Relaxed point defects in AgIn5Se4S4 (P-42m)

Each is one defect in a periodic cell, named by the atoms that it adds and removes. Nearby atoms may have rearranged, and its site needn't be the most stable one. Unless it was free, the lattice is the bulk crystal's, which may come from another functional.

Se in place of one Ag atom (Ag3In20S16Se17, charge +3), loosely relaxed in r2SCAN+rVV10:
56
Lattice="11.4242 0 0 0 11.4242 0 0 0 11.4845" pbc="T T T"
Se 1.791 1.744 1.298
Se 9.679 9.634 1.301
Se 7.281 1.554 1.387
Se 4.132 4.105 1.442
Se 9.87 4.14 1.386
Se 1.583 7.248 1.391
Se 7.319 7.289 1.441
Se 4.176 9.84 1.391
In 0.042 2.894 2.915
In 0.004 8.511 2.924
In 2.912 11.418 2.924
In 8.53 11.384 2.916
In 5.758 2.827 2.989
In 2.847 5.719 2.998
In 8.597 5.664 2.988
In 5.708 8.577 2.996
S 10.146 1.278 4.391
S 1.26 10.163 4.424
S 4.373 1.322 4.507
S 1.316 4.371 4.533
S 7.047 4.377 4.537
S 10.1 7.05 4.507
S 4.353 7.071 4.526
S 7.053 10.107 4.533
In 8.62 2.804 5.657
In 2.79 8.635 5.678
In 2.849 2.841 5.756
In 8.583 8.574 5.757
S 1.313 1.301 7.02
S 7.09 1.337 6.974
S 10.087 4.334 6.975
S 4.376 4.377 6.989
S 7.046 7.047 6.989
S 1.339 7.111 7.018
S 4.313 10.087 7.018
S 10.124 10.111 7.018
In 5.726 2.848 8.512
In 0.055 2.917 8.512
In 2.873 5.731 8.534
In 8.576 5.699 8.512
In 5.692 8.551 8.533
In 8.508 11.367 8.511
In 2.924 0.083 8.552
In 11.342 8.5 8.551
Se 4.138 1.644 10.127
Se 9.784 1.639 10.147
Se 7.349 4.076 10.08
Se 1.578 4.169 10.086
Se 9.781 7.288 10.128
Se 4.042 7.382 10.131
Se 7.255 9.845 10.085
Se 1.572 9.852 10.193
Se 11.4 0.025 11.31
Ag 5.706 0.006 11.459
Ag 5.719 5.705 11.477
Ag 11.417 5.719 11.46

Se in place of one Ag atom (Ag3In20S16Se17, charge +1), relaxed in r2SCAN+rVV10:
56
Lattice="11.4242 0 0 0 11.4242 0 0 0 11.4845" pbc="T T T"
Se 10.975 0.451 0.601
Se 7.247 1.551 1.397
Se 1.711 1.691 1.417
Se 4.156 4.101 1.407
Se 9.872 4.167 1.396
Se 1.587 7.256 1.355
Se 7.326 7.263 1.401
Se 9.733 9.717 1.415
Se 4.167 9.829 1.351
In 2.856 5.693 2.93
In 0.052 8.497 2.944
In 5.732 8.561 2.924
In 2.937 11.372 2.941
In 8.518 0.009 2.956
In 5.736 2.852 2.978
In 11.418 2.902 2.957
In 8.578 5.687 2.974
S 10.116 1.305 4.444
S 4.383 7.038 4.449
S 4.37 1.337 4.502
S 1.325 4.409 4.516
S 7.061 4.369 4.538
S 10.087 7.055 4.501
S 1.319 10.111 4.46
S 7.009 10.096 4.51
In 8.605 2.821 5.73
In 2.83 2.86 5.746
In 2.866 8.565 5.696
In 8.56 8.592 5.739
S 1.371 7.023 6.937
S 4.399 10.063 6.943
S 1.335 1.31 6.977
S 7.109 1.303 6.998
S 10.12 4.317 7
S 4.39 4.36 6.962
S 7.059 7.035 6.958
S 10.116 10.085 6.966
In 5.713 2.822 8.507
In 2.891 5.716 8.519
In 8.592 5.708 8.503
In 0.055 8.531 8.508
In 5.718 8.543 8.518
In 2.883 11.361 8.518
In 8.612 11.363 8.547
In 0.064 2.823 8.556
Se 4.101 1.594 10.046
Se 7.308 4.112 10.032
Se 9.825 7.317 10.041
Se 1.499 9.911 10.025
Se 1.59 4.161 10.078
Se 4.135 7.299 10.093
Se 7.277 9.84 10.075
Se 9.72 1.706 10.165
Ag 5.692 0.009 11.407
Ag 5.733 5.687 11.445
Ag 11.404 5.731 11.41

Se in place of one In atom (Ag4In19S16Se17, charge +1), loosely relaxed in r2SCAN+rVV10:
56
Lattice="11.4242 0 0 0 11.4242 0 0 0 11.4845" pbc="T T T"
Se 1.285 1.648 1.446
Se 7.364 1.583 1.381
Se 4.094 4.07 1.385
Se 10.099 4.111 1.373
Se 1.605 7.242 1.406
Se 7.259 7.188 1.383
Se 9.863 9.832 1.396
Se 4.135 9.968 1.393
In 5.737 2.834 2.889
Se 11.369 2.871 2.931
In 0.028 8.548 2.921
In 5.701 8.573 2.908
In 2.82 0.025 3.007
In 2.899 5.68 2.976
In 8.576 5.681 2.968
In 8.535 11.367 2.955
S 4.357 1.376 4.465
S 7.063 4.337 4.475
S 10.098 7.035 4.47
S 4.395 7.089 4.475
S 1.289 10.106 4.511
S 6.995 10.065 4.499
S 9.977 1.131 4.602
S 1.445 4.575 4.658
In 8.531 2.77 5.746
In 2.848 8.577 5.731
In 8.557 8.559 5.718
In 2.905 2.943 5.76
S 1.389 1.351 6.938
S 10.055 4.343 6.94
S 6.974 1.324 7.033
S 4.454 4.4 7.045
S 7.057 7.035 6.983
S 1.336 7.092 7.032
S 4.379 10.082 6.983
S 10.073 10.06 7.004
In 2.891 0.031 8.52
In 11.418 2.832 8.467
In 2.886 5.731 8.542
In 8.589 5.705 8.521
In 5.706 8.545 8.538
In 8.538 11.409 8.53
In 5.732 2.867 8.627
In 11.419 8.59 8.595
Se 9.795 1.63 10.044
Se 1.585 4.095 10.017
Se 4.098 1.605 10.136
Se 7.328 4.17 10.127
Se 4.089 7.343 10.116
Se 9.796 7.313 10.121
Se 7.29 9.822 10.08
Se 1.608 9.895 10.098
Ag 0.101 5.784 11.308
Ag 11.32 11.384 11.338
Ag 5.773 0.038 11.419
Ag 5.628 5.673 11.421

Ag in place of one S atom (Ag5In20S15Se16, charge +1), relaxed in r2SCAN+rVV10:
56
Lattice="11.4242 0 0 0 11.4242 0 0 0 11.4845" pbc="T T T"
Se 1.589 1.549 1.38
Se 9.863 4.138 1.405
Se 4.165 4.157 1.43
Se 1.583 7.258 1.431
Se 7.312 7.263 1.416
Se 4.2 9.856 1.41
Se 9.887 9.914 1.42
Se 7.226 1.578 1.52
In 2.935 0.032 2.919
In 0.077 2.909 2.904
In 0.013 8.588 2.939
In 2.876 5.688 3
In 8.601 5.71 2.968
In 5.766 8.568 2.961
In 8.576 11.422 2.991
In 5.667 2.904 3.06
S 10.172 1.385 4.538
S 1.312 4.377 4.544
S 4.408 7.057 4.506
S 10.131 7.088 4.508
S 1.392 10.156 4.546
S 4.304 1.356 4.564
S 7.052 4.439 4.557
S 7.065 10.119 4.557
In 8.575 2.906 5.756
In 2.91 8.566 5.768
In 8.632 8.619 5.753
In 2.59 2.66 5.889
Ag 0.651 0.665 6.412
S 4.258 4.258 6.907
S 10.109 4.428 6.95
S 7.083 1.338 6.966
S 1.364 7.062 6.99
S 7.129 7.114 7.039
S 4.422 10.095 6.984
S 10.179 10.152 7.081
In 0.079 2.809 8.342
In 2.806 0.03 8.408
In 5.677 2.854 8.477
In 2.912 5.693 8.513
In 8.556 0.062 8.597
In 8.605 5.698 8.582
In 0.054 8.505 8.615
In 5.728 8.588 8.592
Se 4.081 1.571 10.012
Se 9.918 1.686 10.012
Se 1.572 4.092 9.973
Se 7.246 4.113 10.045
Se 4.113 7.298 10.098
Se 9.836 7.309 10.145
Se 1.606 9.915 10.059
Se 7.311 9.887 10.123
Ag 11.405 0.028 11.414
Ag 5.716 0.075 11.439
Ag 0.045 5.666 11.432
Ag 5.726 5.711 11.465

Ag in place of one S atom (Ag5In20S15Se16, charge -1), loosely relaxed in r2SCAN+rVV10:
56
Lattice="11.4242 0 0 0 11.4242 0 0 0 11.4845" pbc="T T T"
Se 7.343 1.551 1.317
Se 1.549 1.512 1.376
Se 4.171 4.158 1.388
Se 7.317 7.269 1.433
Se 4.141 9.799 1.351
Se 9.994 9.867 1.394
Se 9.927 4.182 1.482
Se 1.57 7.134 1.538
In 2.945 0.014 2.889
In 5.776 2.838 2.865
In 5.731 8.583 2.934
In 8.612 11.407 2.877
In 0.117 2.891 2.965
In 8.596 5.721 3.013
In 0.051 8.558 2.995
In 2.901 5.572 3.085
S 4.532 1.262 4.362
S 10.109 1.382 4.489
S 7.03 4.372 4.488
S 4.412 7.061 4.497
S 1.391 10.159 4.539
S 7.069 10.151 4.469
S 10.078 7.116 4.552
S 1.475 4.156 4.661
In 8.57 2.917 5.794
In 2.908 8.575 5.767
In 8.545 8.644 5.774
In 2.877 2.386 5.941
Ag 0.486 0.799 6.444
S 4.331 4.27 6.919
S 1.349 7.056 6.949
S 4.457 10.077 6.93
S 7.085 1.36 7.035
S 10.01 4.471 7.011
S 7.039 7.119 7.014
S 10.069 10.145 7.086
In 2.807 0.335 8.088
In 11.288 2.566 8.405
In 5.712 2.912 8.549
In 2.81 5.566 8.49
In 8.588 5.798 8.555
In 0.087 8.568 8.557
In 5.609 8.562 8.567
In 8.531 0.052 8.708
Se 1.674 10.122 9.795
Se 4.091 1.579 9.995
Se 1.435 4.032 9.957
Se 3.967 7.266 10.042
Se 7.24 4.26 10.082
Se 9.885 7.381 10.123
Se 7.229 9.784 10.11
Se 9.629 1.696 10.292
Ag 11.401 0.04 11.26
Ag 5.669 0.029 11.425
Ag 0.028 5.677 11.38
Ag 5.655 5.824 11.462

Ag in place of one S atom (Ag5In20S15Se16, charge -3), relaxed in r2SCAN+rVV10:
56
Lattice="11.4242 0 0 0 11.4242 0 0 0 11.4845" pbc="T T T"
Se 7.365 1.539 1.305
Se 4.192 4.128 1.349
Se 1.58 7.244 1.283
Se 9.843 4.156 1.429
Se 7.271 7.267 1.445
Se 9.907 9.847 1.413
Se 1.51 1.507 1.474
Se 4.161 9.919 1.472
In 8.633 0.022 2.92
In 5.799 2.83 2.87
In 2.903 5.733 2.852
In 0.135 8.592 2.913
In 0.11 3.013 2.98
In 8.62 5.746 3
In 5.754 8.631 2.978
In 2.974 0.127 3.058
S 1.286 4.682 4.403
S 4.364 7.097 4.445
S 10.143 1.401 4.503
S 4.508 1.457 4.47
S 7.071 4.378 4.477
S 10.113 7.139 4.491
S 7.097 10.154 4.519
S 1.383 10.165 4.56
In 2.514 2.72 5.777
In 8.574 2.893 5.794
In 2.9 8.599 5.808
In 8.594 8.612 5.782
Ag 0.777 0.732 6.371
S 4.304 4.342 6.907
S 7.095 1.32 7.019
S 10.054 4.406 7.001
S 1.356 7.092 7.042
S 7.07 7.06 6.962
S 4.463 10.028 7.023
S 10.088 10.092 7.124
In 0.111 2.514 8.323
In 2.481 11.36 8.288
In 5.544 2.805 8.463
In 2.875 5.62 8.538
In 8.547 5.659 8.504
In 5.737 8.545 8.542
In 8.577 0.074 8.696
In 0.042 8.536 8.695
Se 3.992 1.443 9.931
Se 1.488 4.084 9.986
Se 7.183 4.081 9.986
Se 4.128 7.265 10.068
Se 9.749 7.264 10.109
Se 7.288 9.823 10.127
Se 9.781 1.695 10.221
Se 1.64 9.743 10.237
Ag 11.409 11.413 11.319
Ag 5.656 0.044 11.394
Ag 5.755 5.721 11.428
Ag 11.403 5.65 11.386

Ag in place of one S atom (Ag5In20S15Se16, charge -2, atomic moments summing to 0.6 μB), relaxed in r2SCAN+rVV10:
56
Lattice="11.4242 0 0 0 11.4242 0 0 0 11.4845" pbc="T T T"
Se 7.369 1.544 1.316
Se 1.532 1.505 1.423
Se 4.194 4.149 1.355
Se 9.878 4.182 1.439
Se 1.578 7.256 1.365
Se 7.285 7.275 1.441
Se 4.169 9.871 1.417
Se 9.923 9.853 1.432
In 8.624 0.018 2.93
In 5.81 2.856 2.862
In 2.904 5.702 2.91
In 2.975 0.082 2.977
In 0.122 2.98 2.952
In 8.615 5.747 3
In 0.093 8.581 2.958
In 5.754 8.625 2.972
S 4.559 1.367 4.4
S 10.158 1.41 4.503
S 7.074 4.385 4.491
S 1.382 4.496 4.478
S 4.384 7.091 4.462
S 10.119 7.111 4.524
S 1.385 10.163 4.541
S 7.092 10.155 4.524
In 2.668 2.548 5.763
In 8.593 2.906 5.798
In 2.896 8.589 5.787
In 8.599 8.625 5.781
Ag 0.673 0.794 6.395
S 4.292 4.281 6.88
S 7.104 1.33 7.015
S 10.071 4.401 7.032
S 1.346 7.076 7.002
S 7.063 7.089 6.972
S 4.401 10.081 7.008
S 10.105 10.117 7.113
In 2.551 0.112 8.29
In 11.406 2.48 8.441
In 5.605 2.834 8.468
In 2.836 5.566 8.495
In 8.566 5.704 8.511
In 5.664 8.554 8.528
In 8.56 0.057 8.699
In 0.055 8.528 8.652
Se 4.029 1.516 9.97
Se 1.453 4.066 9.99
Se 7.195 4.141 9.996
Se 4.065 7.231 10.027
Se 9.774 7.312 10.112
Se 1.645 9.846 10.119
Se 7.242 9.805 10.099
Se 9.673 1.669 10.307
Ag 11.392 11.418 11.32
Ag 5.672 0.048 11.404
Ag 11.421 5.692 11.385
Ag 5.733 5.761 11.432

Ag in place of one Se atom (Ag5In20S16Se15, charge +1), relaxed in r2SCAN+rVV10:
56
Lattice="11.4242 0 0 0 11.4242 0 0 0 11.4845" pbc="T T T"
Ag 11.221 5.727 0.072
Ag 5.697 11.236 0.097
Ag 0.403 0.426 0.577
Ag 2.365 2.385 0.632
Se 10.04 10.01 1.34
Se 7.237 1.479 1.393
Se 9.793 3.999 1.36
Se 4.21 4.174 1.444
Se 1.513 7.201 1.397
Se 3.998 9.773 1.369
Se 7.307 7.301 1.462
In 2.577 0.145 2.579
In 0.161 2.563 2.562
In 11.421 8.554 2.944
In 8.574 11.377 2.947
In 5.737 2.758 2.994
In 8.601 5.643 2.95
In 2.781 5.685 2.994
In 5.661 8.599 2.957
S 4.187 1.245 4.306
S 1.235 4.169 4.315
S 10.159 1.3 4.38
S 1.283 10.17 4.409
S 7.049 4.323 4.524
S 4.3 7.065 4.503
S 10.085 7.05 4.484
S 7.042 10.1 4.514
In 2.769 2.763 5.676
In 8.676 2.82 5.676
In 2.799 8.668 5.689
In 8.578 8.578 5.758
S 7.145 1.346 7.01
S 4.28 4.297 6.95
S 10.137 4.339 7.015
S 7.056 7.032 6.976
S 4.342 10.112 7.014
S 10.097 10.097 7.027
S 1.315 1.298 7.056
S 1.344 7.156 7.067
In 5.723 2.87 8.498
In 2.881 5.716 8.541
In 8.599 5.704 8.531
In 5.702 8.55 8.523
In 8.619 0.007 8.625
In 11.399 2.802 8.595
In 2.842 11.394 8.602
In 11.411 8.628 8.658
Se 4.209 1.523 10.116
Se 7.298 4.117 10.06
Se 1.475 4.217 10.126
Se 4.091 7.327 10.106
Se 9.765 7.337 10.118
Se 7.271 9.83 10.069
Se 1.468 10.02 10.249
Se 9.956 1.507 10.255
Ag 5.797 5.785 11.394

Ag in place of one Se atom (Ag5In20S16Se15, charge -1), loosely relaxed in r2SCAN+rVV10:
56
Lattice="11.4242 0 0 0 11.4242 0 0 0 11.4845" pbc="T T T"
Ag 5.705 11.348 0.049
Ag 11.313 5.739 0.087
Ag 0.394 0.406 0.626
Ag 2.329 2.365 0.747
Se 9.679 4.159 1.323
Se 4.221 9.634 1.314
Se 7.25 1.513 1.428
Se 1.546 7.23 1.442
Se 7.297 7.28 1.434
Se 10.008 10.02 1.382
Se 4.163 4.196 1.481
In 2.668 0.039 2.311
In 0.118 2.723 2.509
In 5.692 2.753 3.011
In 8.538 5.663 2.955
In 5.728 8.54 2.988
In 11.421 8.573 2.968
In 8.587 11.422 3.003
In 2.773 5.703 3.079
S 4.181 1.219 4.288
S 10.117 1.382 4.41
S 1.365 10.15 4.366
S 1.243 4.318 4.474
S 7.001 4.33 4.541
S 10.06 7.054 4.485
S 7.05 10.089 4.539
S 4.354 7.046 4.553
In 2.785 2.772 5.621
In 8.605 2.806 5.7
In 2.82 8.66 5.674
In 8.578 8.572 5.776
S 4.323 4.262 6.937
S 1.334 1.306 7.029
S 7.117 1.306 7.045
S 10.086 4.334 7.021
S 7.055 7.031 7.006
S 1.354 7.096 6.982
S 4.346 10.104 7.027
S 10.113 10.081 7.001
In 5.704 2.814 8.53
In 2.887 5.677 8.473
In 5.697 8.553 8.543
In 11.402 2.798 8.567
In 8.589 5.689 8.568
In 0.035 8.572 8.593
In 2.824 11.388 8.609
In 8.646 11.404 8.616
Se 4.127 1.555 10.146
Se 7.266 4.111 10.078
Se 1.489 4.21 10.084
Se 4.058 7.3 10.067
Se 9.812 7.324 10.095
Se 7.271 9.837 10.079
Se 9.97 1.491 10.226
Se 1.417 10.005 10.204
Ag 5.74 5.773 11.401

Ag in place of one In atom (Ag5In19S16Se16, charge -2), relaxed in r2SCAN+rVV10:
56
Lattice="11.4242 0 0 0 11.4242 0 0 0 11.4845" pbc="T T T"
Se 1.544 1.525 1.43
Se 7.284 1.567 1.396
Se 9.883 4.116 1.397
Se 4.19 4.165 1.431
Se 1.595 7.247 1.398
Se 7.28 7.255 1.424
Se 4.142 9.851 1.397
Se 9.882 9.854 1.423
In 8.568 0.006 2.938
In 8.579 5.662 2.936
In 0.049 8.553 2.936
In 5.697 8.56 2.939
In 2.939 0.05 2.988
In 5.661 2.769 2.99
In 0.086 2.922 3
In 2.784 5.616 3
S 4.422 1.286 4.509
S 10.078 1.352 4.47
S 1.258 4.448 4.537
S 7.041 4.37 4.493
S 4.353 7.053 4.473
S 10.08 7.055 4.474
S 1.338 10.095 4.492
S 7.036 10.094 4.503
Ag 2.842 2.846 5.741
In 8.561 2.854 5.733
In 2.852 8.573 5.731
In 8.565 8.568 5.728
S 1.277 1.257 6.961
S 7.059 1.349 7.008
S 10.084 4.346 6.999
S 4.443 4.423 6.953
S 1.362 7.048 6.997
S 7.065 7.05 6.996
S 4.358 10.073 7.007
S 10.082 10.068 6.998
In 8.587 0.025 8.549
In 2.792 0.067 8.495
In 0.069 2.759 8.489
In 5.639 2.918 8.49
In 2.949 5.637 8.483
In 8.583 5.68 8.547
In 0.029 8.549 8.548
In 5.685 8.547 8.548
Se 1.546 4.164 10.036
Se 4.122 1.588 10.077
Se 9.821 1.626 10.102
Se 7.276 4.122 10.073
Se 4.083 7.309 10.096
Se 9.819 7.313 10.081
Se 1.588 9.853 10.077
Se 7.273 9.86 10.053
Ag 11.412 -0.001 11.421
Ag 5.712 5.726 11.422
Ag 5.706 0.003 11.465
Ag 11.417 5.717 11.458

In in place of one S atom (Ag4In21S15Se16, charge +1), relaxed in r2SCAN+rVV10:
56
Lattice="11.4242 0 0 0 11.4242 0 0 0 11.4845" pbc="T T T"
Ag 5.547 5.973 0.007
Ag 5.755 11.276 0.086
Se 7.353 1.549 1.309
Se 1.634 1.592 1.412
Se 4.175 4.194 1.387
Se 7.345 7.316 1.402
Se 4.021 9.777 1.356
Se 10.051 9.858 1.388
Se 9.969 4.132 1.499
Se 1.558 7.094 1.62
In 5.78 2.856 2.837
In 8.585 11.362 2.838
In 2.953 0.037 2.935
In 8.602 5.718 2.947
In 5.674 8.55 2.869
In 0.134 2.871 3.034
In 0.048 8.556 3.047
In 2.906 5.54 3.148
S 4.574 1.277 4.374
S 7.022 4.403 4.449
S 7.001 10.153 4.399
S 10.05 1.339 4.483
S 4.449 7.042 4.505
S 10.04 7.111 4.553
S 1.389 10.209 4.654
S 1.513 4.103 4.751
In 8.51 2.913 5.737
In 8.406 8.595 5.67
In 2.965 8.575 5.758
In 3.024 2.443 6.011
In 0.243 0.611 6.792
S 1.404 7.025 6.898
S 4.636 9.976 6.908
S 4.467 4.327 6.972
S 9.985 4.498 6.953
S 7.033 7.054 7.044
S 7.049 1.413 7.075
S 9.898 10.022 7.107
In 3.337 0.373 8.062
In 11.094 2.846 8.504
In 2.869 5.579 8.469
In 0.165 8.502 8.489
In 8.639 5.883 8.596
In 8.397 0.01 8.723
In 5.841 3.031 8.665
In 5.65 8.466 8.661
Se 1.269 10.686 9.246
Se 1.575 3.868 9.875
Se 4.338 1.54 10.105
Se 3.803 7.376 10.067
Se 9.553 1.714 10.238
Se 7.277 4.451 10.199
Se 10.108 7.315 10.164
Se 7.302 9.669 10.185
Ag 0.179 5.498 11.404
Ag 11.353 0.238 11.482

In in place of one S atom (Ag4In21S15Se16, charge +3), loosely relaxed in r2SCAN+rVV10:
56
Lattice="11.4242 0 0 0 11.4242 0 0 0 11.4845" pbc="T T T"
Ag 5.722 5.871 0.053
Ag 11.305 0.326 0.228
Se 1.572 7.154 1.294
Se 9.877 9.889 1.346
Se 7.117 1.49 1.366
Se 1.708 1.676 1.392
Se 9.778 4.12 1.375
Se 4.231 4.215 1.416
Se 7.37 7.346 1.43
Se 4.137 9.714 1.399
In 3.027 0.051 2.845
In 0.087 2.998 2.846
In 0.014 8.495 2.771
In 8.49 11.39 2.847
In 5.717 2.89 2.997
In 2.871 5.695 2.968
In 8.586 5.729 2.972
In 5.771 8.544 2.998
S 10.08 1.417 4.394
S 1.446 10.052 4.403
S 4.387 1.325 4.521
S 1.301 4.408 4.534
S 7.084 4.398 4.539
S 4.393 7.04 4.51
S 10.207 7.078 4.457
S 7.056 10.176 4.533
In 8.743 8.714 5.575
In 2.645 2.663 5.755
In 8.584 2.913 5.823
In 2.958 8.561 5.819
In 0.563 0.517 6.003
S 7.182 7.12 6.711
S 4.228 4.193 6.943
S 7.099 1.318 6.98
S 10.137 4.423 7.048
S 1.366 7.059 6.991
S 4.431 10.116 7.062
S 10.236 10.194 7.062
In 5.948 8.499 8.346
In 8.466 5.818 8.398
In 5.65 2.77 8.507
In 2.922 5.717 8.509
In 8.605 0.126 8.614
In 0.118 8.472 8.638
In 10.893 3.572 9.291
In 3.569 10.565 9.402
Se 7.116 4.31 9.933
Se 4.212 7.45 9.944
Se 7.377 9.812 10.022
Se 4.026 1.583 10.104
Se 1.82 4.018 10.097
Se 9.816 7.236 10.062
Se 1.255 10.058 10.224
Se 9.58 1.707 10.358
Ag 0.005 5.544 11.333
Ag 5.612 11.275 11.353

In in place of one S atom (Ag4In21S15Se16, charge -1), loosely relaxed in r2SCAN+rVV10:
56
Lattice="11.4242 0 0 0 11.4242 0 0 0 11.4845" pbc="T T T"
Se 4.178 4.131 1.34
Se 1.539 1.527 1.427
Se 7.352 1.542 1.364
Se 9.857 4.175 1.42
Se 1.583 7.277 1.36
Se 7.304 7.28 1.434
Se 4.195 9.87 1.422
Se 9.931 9.891 1.434
In 5.793 2.882 2.87
In 0.101 2.988 2.935
In 2.927 5.733 2.871
In 0.08 8.588 2.94
In 8.631 0.02 2.962
In 2.983 0.081 2.952
In 8.62 5.748 2.99
In 5.778 8.618 2.974
S 4.516 1.403 4.415
S 1.338 4.582 4.424
S 10.172 1.412 4.523
S 7.061 4.402 4.485
S 4.405 7.073 4.452
S 10.13 7.127 4.515
S 1.411 10.156 4.535
S 7.103 10.151 4.539
In 2.672 2.741 5.625
In 8.572 2.907 5.778
In 2.915 8.563 5.774
In 8.618 8.626 5.788
In 0.909 0.853 6.692
S 4.286 4.31 6.875
S 7.102 1.322 7
S 10.012 4.48 6.99
S 1.337 7.104 7.017
S 7.088 7.064 6.966
S 4.513 9.976 6.997
S 10.114 10.122 7.143
In 5.565 2.797 8.443
In 2.729 11.151 8.45
In 11.231 2.696 8.467
In 2.825 5.597 8.491
In 8.519 5.697 8.559
In 5.74 8.478 8.572
In 8.539 0.061 8.703
In 0.033 8.516 8.703
Se 3.995 1.465 9.948
Se 1.455 4.056 9.973
Se 7.146 4.101 9.991
Se 4.082 7.22 10.048
Se 9.751 7.279 10.148
Se 7.254 9.814 10.131
Se 9.66 1.686 10.307
Se 1.611 9.711 10.293
Ag 11.403 0.032 11.315
Ag 5.674 0.068 11.419
Ag 0.016 5.683 11.414
Ag 5.745 5.749 11.461

In in place of one S atom (Ag4In21S15Se16, charge -3), relaxed in r2SCAN+rVV10:
56
Lattice="11.4242 0 0 0 11.4242 0 0 0 11.4845" pbc="T T T"
Se 7.379 1.566 1.243
Se 4.194 4.092 1.332
Se 1.643 7.164 1.259
Se 9.942 9.832 1.36
Se 1.459 1.502 1.51
Se 9.87 4.169 1.461
Se 7.256 7.292 1.453
Se 4.12 9.928 1.509
In 0.085 8.429 2.811
In 8.542 11.375 2.822
In 5.778 2.772 2.852
In 2.89 5.628 2.89
In 8.547 5.708 2.989
In 5.685 8.586 2.99
In 2.909 0.129 3.102
In 0.075 2.981 3.059
S 9.869 1.442 4.379
S 1.375 9.904 4.418
S 4.47 1.457 4.491
S 6.969 4.397 4.465
S 1.348 4.564 4.496
S 4.379 7.007 4.459
S 10.088 7.08 4.467
S 7.066 10.13 4.494
In 8.581 8.593 5.732
In 8.46 2.929 5.809
In 2.909 8.5 5.813
In 2.677 2.739 6.103
In 0.737 0.666 6.23
S 10.029 4.4 6.971
S 7.093 7.059 6.971
S 4.442 10.005 6.98
S 7.022 1.368 7.089
S 4.471 4.483 7.058
S 1.359 7.048 7.09
S 10.04 10.052 7.111
In 2.664 0.24 8.321
In 0.208 2.577 8.3
In 8.62 5.72 8.517
In 5.709 8.542 8.517
In 5.633 2.91 8.639
In 2.901 5.641 8.634
In 8.568 0.092 8.675
In 0.111 8.599 8.691
Se 1.478 4.125 10.064
Se 7.336 4.174 10.088
Se 4.144 7.323 10.129
Se 9.793 7.358 10.106
Se 7.275 9.822 10.079
Se 1.736 9.869 10.136
Se 4.116 1.563 10.151
Se 9.833 1.701 10.159
Ag 0.015 11.416 11.278
Ag 5.74 5.716 11.448
Ag 11.342 5.689 11.391
Ag 5.695 11.382 11.467

In in place of one S atom (Ag4In21S15Se16, charge +2, atomic moments summing to 0.6 μB), relaxed in r2SCAN+rVV10:
56
Lattice="11.4242 0 0 0 11.4242 0 0 0 11.4845" pbc="T T T"
Ag 11.264 0.248 0.049
Ag 0.045 5.594 0.003
Ag 5.604 5.951 0.099
Se 7.226 1.447 1.316
Se 1.605 1.614 1.388
Se 9.809 4.101 1.397
Se 4.163 4.194 1.374
Se 1.598 7.193 1.429
Se 7.346 7.374 1.407
Se 4.039 9.776 1.43
Se 9.979 9.867 1.399
In 2.918 0.08 2.932
In 0.048 2.93 2.933
In 5.754 2.871 2.865
In 8.596 5.74 2.927
In 8.611 11.417 2.899
In 2.897 5.662 3.028
In 0.107 8.582 2.95
In 5.729 8.582 2.951
S 4.472 1.333 4.436
S 7.045 4.392 4.447
S 10.12 1.378 4.511
S 4.416 7.076 4.52
S 10.165 7.078 4.463
S 7.046 10.167 4.478
S 1.354 4.342 4.56
S 1.419 10.176 4.609
In 8.618 8.634 5.585
In 8.543 2.91 5.748
In 2.76 2.605 5.777
In 2.985 8.622 5.827
In 0.745 0.641 6.799
S 7.243 6.955 6.83
S 7.036 1.373 6.999
S 4.269 4.26 6.961
S 10.102 4.419 6.96
S 1.365 7.112 6.964
S 10.025 10.156 7.036
S 4.594 10.046 7.061
In 5.97 8.347 8.382
In 2.83 5.688 8.49
In 0.001 8.52 8.529
In 8.474 0.088 8.639
In 5.658 2.844 8.556
In 11.233 2.852 8.622
In 8.658 5.705 8.558
Se 1.174 10.679 9.308
In 3.755 10.495 9.424
Se 1.596 4.061 10.029
Se 7.068 4.386 10.042
Se 4.061 7.51 9.958
Se 4.012 1.594 10.093
Se 9.913 7.303 10.148
Se 7.292 9.761 10.078
Se 9.547 1.779 10.24
Ag 5.594 11.3 11.416

In in place of one S atom (Ag4In21S15Se16, charge -2, atomic moments summing to 0.6 μB), loosely relaxed in r2SCAN+rVV10:
56
Lattice="11.4242 0 0 0 11.4242 0 0 0 11.4845" pbc="T T T"
Se 7.359 1.569 1.323
Se 4.187 4.119 1.347
Se 1.605 7.234 1.317
Se 1.525 1.535 1.434
Se 9.849 4.177 1.418
Se 7.286 7.291 1.429
Se 4.15 9.9 1.449
Se 9.941 9.867 1.405
In 8.606 0.002 2.903
In 5.79 2.848 2.876
In 2.913 5.708 2.877
In 0.11 8.557 2.915
In 2.948 0.11 3.008
In 0.088 2.993 2.951
In 8.602 5.748 2.985
In 5.745 8.623 2.963
S 4.496 1.426 4.448
S 10.09 1.413 4.45
S 1.339 4.571 4.44
S 4.39 7.069 4.444
S 7.043 4.398 4.477
S 10.108 7.12 4.494
S 1.379 10.14 4.539
S 7.087 10.145 4.51
In 2.661 2.747 5.768
In 8.556 2.901 5.766
In 2.905 8.569 5.778
In 8.579 8.6 5.78
In 0.873 0.781 6.628
S 4.332 4.369 6.918
S 7.085 1.335 7.017
S 10.021 4.445 6.99
S 7.062 7.025 6.972
S 1.348 7.093 7.034
S 4.511 9.97 7.008
S 10.09 10.098 7.109
In 11.328 2.655 8.436
In 2.751 11.292 8.445
In 5.583 2.827 8.48
In 2.836 5.608 8.532
In 8.546 5.699 8.542
In 5.741 8.475 8.571
In 8.555 0.054 8.681
In 0.046 8.549 8.686
Se 4.06 1.506 10.033
Se 1.459 4.073 10.004
Se 7.194 4.117 10.007
Se 4.097 7.237 10.076
Se 9.766 7.296 10.127
Se 7.267 9.812 10.12
Se 9.694 1.677 10.272
Se 1.647 9.737 10.254
Ag 0 0.021 11.297
Ag 11.415 5.686 11.411
Ag 5.699 0.032 11.452
Ag 5.752 5.735 11.467
